Relaxed structures from a DFT study of a Si dangling bond (backed by three Si) near the interface of HfO2/SiO2 on Si(001)

They can include metastable forms and reference structures, such as a clean host or a free molecule. Learned potentials proposed many of the starting structures, and made any amorphous part.

A reaction's end (H4Hf33O130Si122), relaxed in r2SCAN:
289
Lattice="10.8885 0 0 0 10.8885 0 1.0762 -0.3654 37.9438" pbc="T T T"
O 2.887 2.711 0.104
O 8.343 8.086 0.13
Si 9.266 3.649 0.302
Si 4.055 3.845 0.286
Si 9.488 9.242 0.282
Si 1.618 1.729 0.439
Si 1.995 7.057 0.385
Si 4.112 9.367 0.401
Si 7.24 6.95 0.539
Si 7.62 1.897 0.567
Si 2.852 0.04 1.611
Si 5.714 2.783 1.635
Si 0.256 8.142 1.575
Si 8.502 0.035 1.677
Si 8.377 5.301 1.727
Si 3.03 5.455 1.699
Si 5.651 8.194 1.735
Si 0.05 2.815 1.751
Si 4.301 1.381 2.954
Si 1.545 4.135 3.023
Si 9.776 6.761 2.978
Si 1.551 9.536 3.006
Si 7.059 9.584 3.021
Si 9.822 1.313 3.137
Si 6.952 4.121 3.127
Si 4.349 6.799 3.11
Si 2.932 2.734 4.34
Si 8.411 8.159 4.343
Si 5.652 0.03 4.366
Si 8.368 2.704 4.393
Si 0.229 5.478 4.417
Si 2.928 8.184 4.378
Si 0.263 -0.04 4.472
Si 5.655 5.464 4.511
Si 9.743 4.082 5.749
Si 4.304 9.543 5.746
Si 1.619 1.373 5.769
Si 7.006 1.37 5.755
Si 4.255 4.078 5.773
Si 1.577 6.837 5.764
Si 7.063 6.836 5.785
Si 9.746 9.496 5.768
Si 2.964 0.018 7.14
Si 8.374 -0.005 7.092
Si 0.224 2.727 7.114
Si 5.648 2.729 7.11
Si 8.403 5.446 7.138
Si 2.92 5.465 7.116
Si 0.214 8.157 7.141
Si 5.675 8.19 7.124
Si 4.328 1.38 8.504
Si 9.728 1.358 8.459
Si 1.57 4.113 8.477
Si 7.007 4.081 8.477
Si 4.303 6.806 8.475
Si 9.753 6.805 8.516
Si 1.58 9.527 8.479
Si 7.04 9.549 8.489
Si 11.067 -0.023 9.814
Si 8.355 2.705 9.834
Si 2.966 2.782 9.821
Si 5.658 5.444 9.846
Si 2.958 8.178 9.841
Si 5.704 0.025 9.855
Si 11.105 5.442 9.87
Si 8.378 8.176 9.863
Si 1.572 1.378 11.061
Si 9.691 4.083 11.183
Si 1.592 6.82 11.206
Si 6.998 6.815 11.21
Si 4.361 9.536 11.185
Si 7.036 1.359 11.276
Si 4.326 4.104 11.26
Si 9.716 9.535 11.255
Si 2.975 0.084 12.395
Si 11.069 2.655 12.421
Si 5.686 2.728 12.649
Si 2.972 5.513 12.595
Si 8.348 5.461 12.566
Si 5.687 8.181 12.621
Si 11.118 8.173 12.572
Si 8.339 -0.039 12.687
Si 1.535 4.04 13.704
Si 1.675 9.607 13.744
Si 4.287 1.311 13.927
Si 9.794 1.326 13.921
Si 9.741 6.814 13.929
Si 7.021 4.121 14.022
Si 4.26 6.918 14.04
Si 7.008 9.482 14.148
Si 2.629 2.516 15.059
Si 10.945 5.181 15.069
Si 0.565 0.186 15.161
Si 8.737 2.971 15.182
Si 3.284 8.771 15.219
Si 5.1 10.399 15.238
Si 5.857 5.767 15.304
Si 8.244 7.846 15.454
O 1.576 1.391 15.618
O 9.854 4.083 15.687
O 7.065 6.764 15.773
H 0.847 5.805 16.154
O 3.058 3.338 16.401
O 8.181 2.195 16.515
H 5.375 -0.06 16.641
O 11.202 10.251 16.566
O 5.114 5.41 16.716
O 2.494 8.651 16.692
O 8.91 8.106 16.949
Si 1.286 9.363 17.532
Si 2.59 3.39 17.945
O 6.472 3.554 17.904
Si 7.859 2.725 18.005
O 10.028 5.921 17.989
O 1.066 3.982 18.079
Si 5.309 4.655 18.117
Si 9.786 7.513 18.186
O 11.225 8.252 18.232
O 9.22 3.48 18.512
O 2.68 1.906 18.562
O 3.823 4.219 18.636
Si 10.499 4.503 18.637
O 1.962 10.263 18.7
O 7.454 1.51 18.97
O 5.938 5.582 19.294
Si 2.066 0.771 19.513
O 9.005 7.748 19.627
O 0.565 1.295 19.884
O 6.666 10.084 19.986
O 10.723 4.758 20.213
Si 7.533 0.558 20.255
O 9.127 0.266 20.45
Si 6.378 5.196 20.803
O 2.927 0.6 20.869
Si 10.393 1.047 21.05
O 7.824 4.547 21.091
Si 9.194 8 21.218
Hf 5.995 8.807 21.304
O 5.278 4.162 21.442
O 6.369 6.668 21.513
O 7.073 1.224 21.648
O 10.357 8.968 21.594
O 3.249 5.771 21.667
Hf 9.717 4.48 21.815
O 10.03 2.43 21.9
O 4.143 8.246 21.898
O 7.85 8.574 22.049
O 9.323 6.593 22.082
O 2.838 3.159 22.171
Si 3.883 4.376 22.192
O 1.543 7.708 22.154
O 11.055 0.297 22.331
Si 3.007 7.196 22.373
O 5.398 10.282 22.576
Hf 3.135 1.048 22.777
O 11.285 4.828 23.147
Hf 0.688 9.248 23.121
Hf 7.575 6.642 23.324
O 2.581 9.97 23.288
Hf 6.573 0.86 23.53
O 4.893 1.964 23.578
O 1.586 1.829 23.74
O 6.462 5.018 23.827
Hf 10.43 1.557 23.947
O 3.835 4.609 23.853
O 8.403 1.994 24.007
O 8.852 4.877 23.954
O 5.874 7.622 24.045
O 3.337 7.215 24.051
Hf 4.434 9.202 24.119
Hf 1.839 3.842 24.172
Hf 10.421 6.045 24.729
O 11.453 7.843 24.662
O 10.627 10.618 24.727
O 8.717 7.462 24.787
O 6.211 10.157 24.895
Hf 7.498 3.618 25.011
Hf 5.032 5.935 24.985
O 3.709 0.347 25.063
O 10.99 3.086 25.259
O 6.572 1.683 25.543
O 1.369 5.493 25.469
Hf 4.533 2.21 25.71
O 2.709 3.024 25.902
O 5.58 4.023 25.939
Hf 2.148 7.329 26.006
O 3.708 8.783 26.028
O 6.686 6.292 26.334
O 3.751 6.034 26.512
O 8.597 9.78 26.518
O 9.777 6.007 26.609
Hf 6.812 -0.234 26.754
Hf 8.287 7.601 26.779
Hf 10.517 10.434 26.777
O 1.449 0.788 26.851
O 7.986 3.775 26.906
O 1.274 9.132 26.867
Hf 3.017 10.485 26.901
O 9.916 1.465 27.029
Hf 0.932 2.728 27.152
O 4.683 0.906 27.352
O 6.495 8.834 27.577
Hf 6.496 4.932 27.892
O 9.965 7.953 28.017
O 1.928 6.911 28.07
O 7.252 1.145 28.189
O 10.376 3.928 28.212
O 2.227 3.806 28.319
Hf 8.864 2.505 28.366
O 4.89 3.691 28.466
Hf 3.371 5.485 28.491
O 8.013 6.184 28.562
Hf 9.946 5.87 28.739
O 5.212 6.41 28.861
O 2.771 9.722 28.869
O 10.612 10.342 28.864
Hf 0.827 8.524 28.968
Hf 5.58 1.888 29.197
O 0.911 1.883 29.341
O 7.285 3.482 29.396
Hf 5.763 8.349 29.41
O 5.395 10.498 29.669
O 3.709 1.516 29.886
O 11.049 6.95 30.117
Hf 2.342 2.979 30.197
O 9.264 1.889 30.26
O 2.885 5.123 30.38
O 7.368 8.252 30.413
Hf 3.589 10.376 30.526
Hf 10.885 0.505 30.569
O 9.523 4.651 30.8
O 4.407 8.491 30.924
O 0.917 9.373 30.877
O 5.841 2.494 31.233
Hf 7.905 3.264 31.371
O 1.927 0.874 31.595
O 1.05 3.693 31.672
Si 10.575 4.503 32.008
Si 7.706 8.431 31.983
O 3.508 3.393 32.056
O 7.03 4.944 32.054
Hf 11.156 7.876 32.117
O 2.382 7.214 32.23
O 9.168 7.855 32.222
O 9.885 0.104 32.266
Hf 2.514 5.183 32.448
O 7.47 9.968 32.406
Si 4.825 2.597 32.512
O 7.83 1.742 32.614
O 11.237 5.831 32.637
O 3.167 9.847 32.704
O 6.507 7.597 32.8
Si 8.431 0.29 32.944
O 4.239 1.114 32.863
Si 2.718 0.492 32.989
O 4.704 5.972 32.983
Hf 4.001 7.974 32.975
Si 6.354 5.945 33.086
O 9.802 3.64 33.174
O 5.433 3.314 33.842
O 11.203 8.712 33.931
O 1.9 0.788 34.308
O 2.418 5.151 34.419
O 7.204 5.783 34.491
O 8.357 0.189 34.572
Si 10.03 3.424 34.818
O 3.246 7.63 34.808
O 11.535 2.875 35.112
O 9.184 7.526 35.223
O 3.492 2.529 35.314
O 8.691 2.694 35.282
O 9.782 5.056 35.322
Si 10.714 8.149 35.343
Si 5.113 2.804 35.383
Si 2.36 6.407 35.425
O 6.2 1.578 35.514
Si 1.982 1.922 35.481
H 10.646 5.649 35.456
Si 8.395 6.151 35.508
Si 7.822 1.325 35.596
O 11.615 6.769 35.583
O 5.436 3.823 36.609
O 10.902 9.146 36.608
O 1.925 1.18 36.905
O 2.734 5.934 36.914
O 7.834 6.002 36.99
O 8.198 0.858 37.069
H 5.83 9.571 37.126
O 4.113 7.86 37.847

A reaction's end (H4Hf33O130Si122), relaxed in r2SCAN:
289
Lattice="10.8885 0 0 0 10.8885 0 1.0762 -0.3654 37.9438" pbc="T T T"
O 2.86 2.733 0.13
O 8.323 8.116 0.183
Si 9.468 9.271 0.248
Si 4.04 3.858 0.273
Si 1.597 1.737 0.406
Si 2.01 7.05 0.361
Si 4.109 9.39 0.404
Si 7.206 6.974 0.482
Si 7.518 1.801 0.554
Si 9.188 3.582 0.59
Si 0.248 8.15 1.528
Si 2.832 0.054 1.6
Si 5.681 2.783 1.64
Si 8.491 0.023 1.7
Si 3.035 5.466 1.707
Si 5.639 8.199 1.73
Si 0.107 2.769 1.842
Si 8.314 5.388 1.784
Si 4.277 1.381 2.963
Si 9.79 6.798 2.985
Si 1.535 9.533 2.986
Si 7.04 9.577 3.034
Si 6.933 4.106 3.147
Si 1.567 4.162 3.059
Si 4.349 6.807 3.116
Si 9.79 1.298 3.182
Si 5.635 0.03 4.373
Si 2.934 2.742 4.365
Si 8.355 2.709 4.43
Si 0.22 5.493 4.43
Si 2.918 8.192 4.375
Si 8.409 8.17 4.358
Si 5.651 5.47 4.523
Si 0.262 10.84 4.482
Si 1.612 1.375 5.779
Si 6.986 1.366 5.773
Si 4.256 4.085 5.793
Si 9.739 4.094 5.766
Si 1.573 6.849 5.774
Si 7.063 6.84 5.795
Si 4.29 9.546 5.754
Si 9.74 9.502 5.786
Si 8.366 0 7.107
Si 0.219 2.731 7.125
Si 5.641 2.733 7.131
Si 2.915 5.475 7.128
Si 5.667 8.194 7.13
Si 2.956 0.021 7.152
Si 8.398 5.453 7.155
Si 0.21 8.162 7.156
Si 4.319 1.383 8.518
Si 9.721 1.364 8.471
Si 1.566 4.118 8.487
Si 7.003 4.086 8.493
Si 4.299 6.812 8.487
Si 9.748 6.811 8.532
Si 1.574 9.532 8.494
Si 7.032 9.549 8.499
Si 11.06 -0.018 9.827
Si 8.351 2.71 9.848
Si 2.959 2.787 9.834
Si 5.697 0.028 9.866
Si 5.652 5.449 9.859
Si 11.102 5.446 9.882
Si 2.954 8.183 9.854
Si 8.371 8.179 9.876
Si 1.566 1.383 11.073
Si 9.687 4.087 11.195
Si 1.588 6.823 11.217
Si 6.993 6.819 11.224
Si 4.357 9.539 11.197
Si 7.03 1.361 11.286
Si 4.321 4.107 11.272
Si 9.71 9.539 11.267
Si 2.97 0.088 12.405
Si 11.064 2.658 12.434
Si 2.968 5.517 12.607
Si 8.343 5.463 12.579
Si 5.683 8.185 12.633
Si 11.113 8.176 12.582
Si 8.332 -0.036 12.698
Si 5.681 2.731 12.66
Si 1.532 4.043 13.714
Si 1.671 9.61 13.752
Si 4.282 1.314 13.937
Si 9.789 1.327 13.931
Si 9.736 6.817 13.938
Si 7.016 4.122 14.035
Si 4.256 6.922 14.051
Si 7.004 9.485 14.16
Si 2.625 2.52 15.072
Si 10.941 5.184 15.08
Si 0.56 0.186 15.171
Si 8.732 2.969 15.194
Si 3.28 8.775 15.229
Si 5.096 10.403 15.248
Si 5.851 5.768 15.317
Si 8.242 7.849 15.466
O 1.57 1.393 15.619
O 9.848 4.085 15.687
O 7.061 6.767 15.773
H 0.846 5.811 16.161
O 3.054 3.34 16.409
O 8.18 2.189 16.522
H 5.371 -0.052 16.649
O 11.198 10.249 16.571
O 5.106 5.416 16.724
O 2.489 8.652 16.695
O 8.911 8.106 16.954
Si 1.283 9.364 17.544
O 6.471 3.558 17.887
Si 7.855 2.725 18.014
Si 2.587 3.39 17.958
O 10.026 5.92 17.987
O 1.063 3.984 18.08
Si 5.308 4.656 18.126
Si 9.784 7.51 18.197
O 11.224 8.249 18.234
O 9.219 3.48 18.509
O 2.678 1.904 18.565
O 3.822 4.218 18.641
Si 10.496 4.504 18.648
O 1.964 10.266 18.702
O 7.438 1.515 18.976
O 5.944 5.58 19.296
Si 2.068 0.771 19.526
O 9.001 7.747 19.628
O 0.567 1.293 19.891
O 6.664 10.082 19.986
O 10.722 4.76 20.218
Si 7.53 0.556 20.259
O 9.128 0.27 20.436
Si 6.384 5.198 20.81
O 2.933 0.596 20.875
Si 10.389 1.046 21.054
O 7.828 4.541 21.083
Si 9.195 8.002 21.223
Hf 5.996 8.812 21.316
O 5.281 4.165 21.44
O 6.38 6.672 21.511
O 10.365 8.965 21.583
O 7.078 1.22 21.653
O 3.251 5.768 21.664
Hf 9.717 4.478 21.828
O 10.029 2.43 21.898
O 4.143 8.242 21.881
O 9.321 6.592 22.079
O 7.856 8.582 22.054
O 2.847 3.154 22.17
Si 3.886 4.376 22.194
O 1.545 7.706 22.151
O 11.041 0.292 22.335
Si 3.01 7.196 22.37
O 5.388 10.29 22.578
Hf 3.146 1.045 22.788
O 11.29 4.825 23.146
Hf 0.689 9.244 23.123
Hf 7.58 6.648 23.332
O 2.581 9.966 23.288
Hf 6.575 0.86 23.539
O 4.9 1.97 23.585
O 1.587 1.823 23.735
O 6.467 5.02 23.819
O 3.837 4.612 23.852
O 8.857 4.876 23.95
Hf 10.432 1.551 23.956
O 8.406 1.994 24.007
O 3.343 7.219 24.046
O 5.877 7.628 24.038
Hf 4.434 9.205 24.126
Hf 1.842 3.838 24.174
Hf 10.426 6.043 24.733
O 11.458 7.839 24.659
O 10.631 10.613 24.732
O 8.726 7.463 24.787
O 6.217 10.157 24.893
Hf 7.501 3.618 25.012
Hf 5.037 5.935 24.983
O 3.713 0.346 25.057
O 10.995 3.083 25.258
O 6.578 1.682 25.547
O 1.376 5.49 25.467
Hf 4.539 2.21 25.721
O 2.713 3.02 25.9
O 5.585 4.022 25.93
Hf 2.152 7.327 26.008
O 3.712 8.782 26.029
O 6.695 6.282 26.323
O 3.756 6.033 26.507
O 8.599 9.779 26.522
O 9.785 6.004 26.608
Hf 6.816 -0.236 26.757
O 1.452 0.784 26.848
Hf 8.294 7.595 26.783
Hf 10.518 10.43 26.787
O 7.992 3.766 26.905
O 1.276 9.129 26.866
Hf 3.016 10.483 26.903
O 9.92 1.462 27.032
Hf 0.934 2.724 27.156
O 4.686 0.899 27.352
O 6.491 8.825 27.557
Hf 6.505 4.924 27.89
O 9.968 7.953 28.019
O 1.94 6.912 28.069
O 7.262 1.141 28.191
O 10.385 3.922 28.201
O 2.236 3.799 28.318
Hf 8.872 2.504 28.376
O 4.9 3.676 28.452
Hf 3.374 5.48 28.491
O 8.018 6.18 28.547
Hf 9.951 5.863 28.749
O 5.219 6.397 28.846
O 2.768 9.728 28.864
O 10.615 10.342 28.871
Hf 0.83 8.52 28.974
Hf 5.592 1.887 29.203
O 0.92 1.875 29.346
O 7.294 3.478 29.402
Hf 5.76 8.337 29.387
O 5.404 10.494 29.659
O 3.722 1.515 29.895
O 11.065 6.945 30.111
Hf 2.351 2.978 30.199
O 9.273 1.889 30.271
O 2.901 5.121 30.378
O 7.374 8.211 30.367
Hf 3.599 10.371 30.519
Hf 10.894 0.498 30.582
O 9.532 4.673 30.738
O 4.398 8.479 30.887
O 0.918 9.369 30.882
O 5.846 2.508 31.236
Hf 7.923 3.252 31.392
O 1.938 0.865 31.602
O 1.05 3.696 31.651
Si 7.705 8.411 31.936
Si 10.571 4.512 31.956
O 3.498 3.388 32.068
O 7.066 4.935 32.072
Hf 11.159 7.875 32.135
O 9.167 7.85 32.197
O 9.876 0.098 32.273
O 2.39 7.219 32.255
O 7.456 9.959 32.308
Si 4.826 2.604 32.51
Hf 2.509 5.192 32.457
O 7.804 1.714 32.625
O 11.23 5.823 32.62
O 3.202 9.844 32.696
O 6.496 7.596 32.755
Si 8.403 0.253 32.917
O 4.252 1.121 32.881
O 4.718 5.95 32.941
Si 2.738 0.481 32.99
Hf 4.05 7.96 32.955
O 9.754 3.6 33.061
Si 6.369 5.944 33.09
O 5.436 3.319 33.843
O 11.19 8.725 33.926
O 1.917 0.783 34.312
O 2.43 5.205 34.419
O 8.257 0.071 34.541
O 7.179 5.84 34.503
Si 9.975 3.445 34.722
O 3.407 7.624 34.812
O 11.5 2.889 35.063
O 9.249 7.471 35.236
O 3.48 2.543 35.324
O 8.779 2.517 35.251
O 9.631 4.919 35.276
Si 1.948 1.962 35.437
Si 5.107 2.8 35.371
Si 2.434 6.459 35.437
Si 10.747 8.143 35.356
O 6.191 1.572 35.518
Si 8.478 6.065 35.467
Si 7.805 1.246 35.553
O 11.815 6.986 35.726
O 5.436 3.809 36.612
O 10.8 9.229 36.596
O 1.857 1.274 36.903
O 2.864 5.891 36.9
O 7.858 5.998 36.968
O 8.154 0.785 37.053
H 5.835 9.596 37.137
H 10.751 3.641 37.206
O 4.103 7.888 37.87

A reaction's end (H4Hf33O130Si122), relaxed in r2SCAN:
289
Lattice="10.8885 0 0 0 10.8885 0 1.0762 -0.3654 37.9438" pbc="T T T"
O 2.865 2.73 0.099
O 8.327 8.11 0.152
Si 9.245 3.636 0.278
Si 4.047 3.849 0.296
Si 9.446 9.288 0.27
Si 1.605 1.739 0.445
Si 2.005 7.065 0.431
Si 4.111 9.385 0.419
Si 7.227 6.956 0.508
Si 7.595 1.88 0.557
Si 2.843 0.055 1.619
Si 5.703 2.782 1.635
Si 0.231 8.165 1.552
Si 8.481 0.047 1.702
Si 10.914 2.82 1.747
Si 8.366 5.306 1.7
Si 3.033 5.454 1.727
Si 5.649 8.194 1.735
Si 4.289 1.392 2.963
Si 1.528 4.135 3.026
Si 9.762 6.768 2.958
Si 1.536 9.541 2.999
Si 7.042 9.586 3.031
Si 9.811 1.323 3.147
Si 6.952 4.129 3.115
Si 4.35 6.809 3.122
Si 2.919 2.742 4.346
Si 8.403 8.16 4.34
Si 5.638 0.036 4.371
Si 8.359 2.716 4.395
Si 0.214 5.491 4.409
Si 2.917 8.192 4.377
Si 0.255 -0.035 4.473
Si 5.657 5.466 4.511
Si 9.734 4.094 5.748
Si 4.291 9.55 5.749
Si 1.61 1.377 5.772
Si 6.997 1.378 5.755
Si 4.249 4.085 5.773
Si 1.567 6.843 5.761
Si 7.059 6.84 5.787
Si 9.737 9.499 5.766
Si 2.955 0.024 7.144
Si 8.367 0.001 7.089
Si 0.215 2.735 7.112
Si 5.639 2.736 7.112
Si 2.913 5.473 7.114
Si 8.397 5.453 7.143
Si 0.206 8.163 7.141
Si 5.667 8.196 7.122
Si 4.321 1.386 8.506
Si 9.72 1.365 8.457
Si 1.564 4.12 8.475
Si 7 4.087 8.478
Si 4.296 6.813 8.475
Si 9.747 6.812 8.519
Si 1.572 9.531 8.481
Si 7.032 9.555 8.487
Si 11.06 -0.016 9.814
Si 8.349 2.711 9.835
Si 2.959 2.789 9.821
Si 5.651 5.451 9.846
Si 2.952 8.184 9.842
Si 5.698 0.031 9.855
Si 11.101 5.448 9.871
Si 8.372 8.183 9.862
Si 1.566 1.385 11.061
Si 9.686 4.088 11.182
Si 1.587 6.826 11.208
Si 6.992 6.822 11.21
Si 4.356 9.541 11.186
Si 7.031 1.364 11.276
Si 4.32 4.11 11.26
Si 9.71 9.542 11.256
Si 2.97 0.091 12.394
Si 11.065 2.661 12.421
Si 5.68 2.734 12.648
Si 2.968 5.519 12.597
Si 8.344 5.468 12.564
Si 5.683 8.187 12.623
Si 11.113 8.18 12.572
Si 8.334 -0.033 12.689
Si 1.531 4.045 13.705
Si 1.672 9.613 13.745
Si 4.283 1.317 13.925
Si 9.791 1.331 13.922
Si 9.736 6.821 13.928
Si 7.018 4.127 14.018
Si 4.257 6.922 14.043
Si 7.004 9.489 14.15
Si 2.627 2.521 15.059
Si 10.941 5.187 15.068
Si 0.563 0.193 15.162
Si 8.734 2.979 15.179
Si 3.283 8.777 15.218
Si 5.096 10.406 15.238
Si 5.858 5.77 15.304
Si 8.241 7.852 15.455
O 1.574 1.397 15.623
O 9.848 4.091 15.691
O 7.062 6.77 15.777
H 0.842 5.813 16.154
O 3.06 3.342 16.402
O 8.173 2.205 16.512
H 5.368 -0.05 16.641
O 11.201 10.257 16.57
O 5.123 5.403 16.718
O 2.493 8.654 16.692
O 8.909 8.108 16.953
Si 1.286 9.366 17.531
Si 2.592 3.393 17.945
O 6.467 3.542 17.93
Si 7.861 2.723 18.007
O 10.028 5.924 17.995
O 1.066 3.983 18.079
Si 5.309 4.653 18.122
Si 9.788 7.517 18.186
O 11.226 8.256 18.234
O 9.22 3.481 18.514
O 2.684 1.909 18.563
O 3.82 4.224 18.64
Si 10.5 4.504 18.635
O 1.965 10.264 18.701
O 7.475 1.496 18.965
O 5.94 5.584 19.298
Si 2.07 0.772 19.51
O 9.01 7.751 19.632
O 0.569 1.296 19.885
O 6.677 10.079 19.989
O 10.726 4.753 20.214
Si 7.543 0.554 20.255
O 9.135 0.258 20.466
Si 6.382 5.193 20.805
O 2.932 0.602 20.869
Si 10.402 1.044 21.054
O 7.829 4.546 21.097
Si 9.201 7.998 21.222
Hf 6.004 8.801 21.302
O 5.283 4.159 21.443
O 6.373 6.663 21.518
O 7.077 1.226 21.644
O 10.359 8.968 21.606
O 3.254 5.769 21.67
Hf 9.725 4.477 21.816
O 10.038 2.426 21.906
O 4.152 8.243 21.905
O 9.331 6.589 22.084
O 7.855 8.568 22.054
O 2.842 3.158 22.173
Si 3.887 4.374 22.193
O 1.551 7.709 22.157
O 11.073 0.298 22.334
Si 3.014 7.195 22.376
O 5.409 10.276 22.575
Hf 3.138 1.047 22.775
Hf 0.696 9.248 23.126
O 11.292 4.823 23.151
Hf 7.585 6.636 23.325
O 2.591 9.969 23.292
Hf 6.579 0.859 23.526
O 4.896 1.958 23.579
O 1.596 1.828 23.75
O 6.471 5.009 23.829
Hf 10.439 1.555 23.948
O 3.843 4.606 23.854
O 8.411 1.99 24.011
O 8.86 4.871 23.959
O 3.343 7.213 24.054
O 5.883 7.615 24.051
Hf 4.445 9.199 24.121
Hf 1.847 3.842 24.176
Hf 10.425 6.039 24.735
O 11.457 7.84 24.664
O 10.634 10.617 24.733
O 8.724 7.454 24.792
O 6.223 10.155 24.892
Hf 7.508 3.612 25.018
Hf 5.047 5.929 24.984
O 3.717 0.343 25.071
O 10.995 3.084 25.263
O 6.578 1.679 25.544
O 1.376 5.492 25.473
Hf 4.539 2.204 25.714
O 2.716 3.027 25.913
O 5.588 4.017 25.945
Hf 2.15 7.335 26.001
O 3.716 8.779 26.032
O 6.696 6.281 26.34
O 3.754 6.027 26.502
O 8.61 9.773 26.526
O 9.785 6 26.615
Hf 6.829 -0.233 26.749
Hf 8.3 7.588 26.784
Hf 10.528 10.434 26.786
O 1.459 0.786 26.857
O 7.995 3.761 26.916
O 1.28 9.13 26.871
Hf 3.027 10.483 26.905
O 9.928 1.463 27.042
Hf 0.933 2.724 27.151
O 4.69 0.907 27.36
O 6.493 8.834 27.561
Hf 6.515 4.919 27.902
O 9.973 7.941 28.032
O 1.945 6.91 28.066
O 7.264 1.139 28.196
O 10.387 3.92 28.218
O 2.229 3.803 28.336
Hf 8.875 2.5 28.387
O 4.898 3.689 28.479
Hf 3.385 5.479 28.451
O 8.021 6.174 28.565
Hf 9.953 5.861 28.761
O 5.21 6.405 28.847
O 2.773 9.721 28.874
O 10.618 10.334 28.874
Hf 0.833 8.514 28.98
Hf 5.599 1.884 29.211
O 0.92 1.865 29.355
O 7.302 3.474 29.417
Hf 5.753 8.345 29.382
O 5.4 10.495 29.673
O 3.722 1.51 29.896
O 11.071 6.938 30.123
Hf 2.345 2.955 30.192
O 9.281 1.884 30.278
O 2.891 5.169 30.371
O 7.357 8.209 30.377
Hf 3.592 10.377 30.526
Hf 10.882 0.483 30.59
O 9.544 4.665 30.79
O 4.397 8.482 30.902
O 0.914 9.361 30.892
O 5.851 2.493 31.243
Hf 7.934 3.248 31.41
O 1.932 0.865 31.603
O 1.085 3.718 31.654
Si 7.68 8.393 31.95
Si 10.594 4.505 32.004
O 3.522 3.417 32.055
O 7.028 4.921 32.075
O 9.139 7.815 32.203
Hf 11.13 7.884 32.152
O 9.852 0.052 32.259
Hf 2.559 5.246 32.334
O 2.401 7.253 32.273
O 7.432 9.935 32.342
Si 4.835 2.612 32.52
O 7.817 1.698 32.616
O 11.284 5.826 32.633
O 6.446 7.574 32.748
O 3.204 9.856 32.714
Si 8.393 0.233 32.938
O 4.235 1.139 32.882
Hf 4.079 7.996 32.948
Si 2.727 0.495 32.999
O 4.668 5.934 32.96
O 9.812 3.595 33.119
Si 6.338 5.917 33.108
O 5.44 3.327 33.851
O 11.151 8.747 33.926
O 1.887 0.799 34.306
O 2.373 5.21 34.511
O 7.153 5.841 34.508
O 8.259 0.059 34.555
Si 9.999 3.462 34.813
O 3.407 7.617 34.803
H 1.787 4.513 34.874
O 11.615 3.005 35.072
O 8.807 2.489 35.219
O 9.211 7.494 35.217
O 3.488 2.556 35.304
O 9.62 4.958 35.27
Si 5.129 2.799 35.392
Si 10.689 8.193 35.37
O 6.21 1.571 35.503
Si 1.981 1.931 35.48
Si 8.449 6.084 35.49
Si 2.414 6.575 35.53
Si 7.826 1.235 35.586
O 11.78 7.033 35.714
O 5.44 3.816 36.617
O 10.77 9.264 36.6
O 1.916 1.191 36.898
O 2.825 5.928 36.935
O 7.826 6.026 36.974
O 8.163 0.798 37.078
H 5.819 9.584 37.135
O 4.096 7.885 37.875
